Relaxed structures from a DFT study of cyclo[CCH(O)CHCHCH] adsorbed on Rh(211)

They can include metastable forms and reference structures, such as a clean host or a free molecule. Learned potentials proposed many of the starting structures, and made any amorphous part.

A slab (C5H4ORh72), relaxed in rev-vdW-DF2 with the first 36 atoms held:
82
Lattice="10.4379 0 0 -2.0876 10.227 0 0 0 25" pbc="T T F"
Rh 9.394 0.852 6
Rh 7.307 2.557 6
Rh 5.219 4.261 6
Rh 3.131 5.966 6
Rh 1.044 7.67 6
Rh -1.044 9.375 6
Rh 3.479 0 6.778
Rh 1.392 1.704 6.778
Rh -0.696 3.409 6.778
Rh 7.654 5.114 6.778
Rh 5.567 6.818 6.778
Rh 3.479 8.523 6.778
Rh 5.915 0.852 7.556
Rh 3.827 2.557 7.556
Rh 1.74 4.261 7.556
Rh -0.348 5.966 7.556
Rh 8.002 7.67 7.556
Rh 5.915 9.375 7.556
Rh 0 0 8.334
Rh 8.35 1.704 8.334
Rh 6.263 3.409 8.334
Rh 4.175 5.114 8.334
Rh 2.088 6.818 8.334
Rh 0 8.523 8.334
Rh 2.436 0.852 9.112
Rh 0.348 2.557 9.112
Rh 8.698 4.261 9.112
Rh 6.611 5.966 9.112
Rh 4.523 7.67 9.112
Rh 2.436 9.375 9.112
Rh 6.959 0 9.89
Rh 4.871 1.704 9.89
Rh 2.783 3.409 9.89
Rh 0.696 5.114 9.89
Rh -1.392 6.818 9.89
Rh 6.959 8.523 9.89
Rh 9.389 0.843 10.646
Rh 7.302 2.553 10.647
Rh 5.218 4.254 10.643
Rh -1.052 9.37 10.637
Rh 3.111 5.955 10.677
Rh 1.032 7.649 10.664
Rh 1.39 1.668 11.444
Rh 9.73 3.383 11.401
Rh 7.637 5.09 11.407
Rh 5.545 6.798 11.398
Rh 3.449 8.502 11.418
Rh 1.367 10.197 11.421
Rh 5.915 0.861 12.161
Rh 3.81 2.527 12.181
Rh 1.746 4.247 12.175
Rh -0.36 5.951 12.17
Rh 7.987 7.668 12.161
Rh 5.913 9.387 12.165
Rh 8.357 1.709 13.023
Rh 6.26 3.407 13.032
Rh 4.173 5.098 13.02
Rh 0.008 8.504 13.041
Rh 8.327 10.219 12.976
Rh 2.131 6.853 13.085
Rh 0.349 2.572 13.712
Rh 8.701 4.244 13.712
Rh 6.583 5.941 13.705
Rh 4.56 7.67 13.696
Rh 2.491 9.421 13.768
Rh 2.407 0.775 13.925
Rh 4.887 1.736 14.414
Rh 2.76 3.373 14.415
Rh 0.638 5.05 14.446
Rh 8.973 6.809 14.415
Rh 6.914 8.484 14.406
Rh 4.895 10.217 14.411
O 1.735 6.685 15.147
C -0.22 8.25 15.086
C -0.405 9.651 15.53
C 1.08 7.79 15.746
C 1.895 9.101 15.764
H -1.365 10.055 15.859
C 0.877 10.163 15.932
H 2.761 9.127 16.438
H 3.094 0.773 16.622
H 0.861 7.49 16.797

A slab (C5H4ORh72), relaxed in rev-vdW-DF2 with the first 36 atoms held:
82
Lattice="10.4379 0 0 -2.0876 10.227 0 0 0 25" pbc="T T F"
Rh 9.394 0.852 6
Rh 7.307 2.557 6
Rh 5.219 4.261 6
Rh 3.131 5.966 6
Rh 1.044 7.67 6
Rh -1.044 9.375 6
Rh 3.479 0 6.778
Rh 1.392 1.704 6.778
Rh -0.696 3.409 6.778
Rh 7.654 5.114 6.778
Rh 5.567 6.818 6.778
Rh 3.479 8.523 6.778
Rh 5.915 0.852 7.556
Rh 3.827 2.557 7.556
Rh 1.74 4.261 7.556
Rh -0.348 5.966 7.556
Rh 8.002 7.67 7.556
Rh 5.915 9.375 7.556
Rh 0 0 8.334
Rh 8.35 1.704 8.334
Rh 6.263 3.409 8.334
Rh 4.175 5.114 8.334
Rh 2.088 6.818 8.334
Rh 0 8.523 8.334
Rh 2.436 0.852 9.112
Rh 0.348 2.557 9.112
Rh 8.698 4.261 9.112
Rh 6.611 5.966 9.112
Rh 4.523 7.67 9.112
Rh 2.436 9.375 9.112
Rh 6.959 0 9.89
Rh 4.871 1.704 9.89
Rh 2.783 3.409 9.89
Rh 0.696 5.114 9.89
Rh -1.392 6.818 9.89
Rh 6.959 8.523 9.89
Rh 5.204 4.253 10.641
Rh 3.133 5.962 10.639
Rh 1.035 7.654 10.644
Rh 9.382 0.828 10.698
Rh 7.3 2.54 10.656
Rh -1.063 9.362 10.663
Rh 1.364 1.683 11.404
Rh 9.726 3.378 11.415
Rh 7.637 5.091 11.398
Rh 5.551 6.795 11.402
Rh 3.463 8.495 11.395
Rh 1.372 10.203 11.385
Rh 5.917 0.848 12.168
Rh 3.818 2.551 12.168
Rh 1.74 4.26 12.169
Rh -0.349 5.968 12.174
Rh 7.992 7.683 12.194
Rh 5.919 9.346 12.182
Rh 6.256 3.42 13.002
Rh 4.173 5.1 13.024
Rh 2.081 6.805 13.024
Rh 0.012 8.501 12.994
Rh 8.344 1.746 13.051
Rh -2.066 10.219 13.265
Rh 2.514 0.853 13.685
Rh 8.691 4.29 13.702
Rh 6.587 5.948 13.698
Rh 4.501 7.637 13.694
Rh 2.429 9.353 13.688
Rh 0.376 2.577 13.812
Rh 4.847 1.678 14.405
Rh 2.794 3.401 14.418
Rh 0.669 5.089 14.417
Rh 9.02 6.763 14.409
Rh 4.76 10.114 14.422
Rh 6.924 8.448 14.541
C -0.101 1.144 15.102
O 7.908 1.5 15.138
C -1.408 10.209 15.408
H -0.309 10.175 15.539
C 9.031 1.027 15.87
C 8.189 9.21 16.1
C 6.872 9.771 16.253
H 8.62 8.437 16.741
H 9.108 1.644 16.793
H 6.199 9.46 17.056
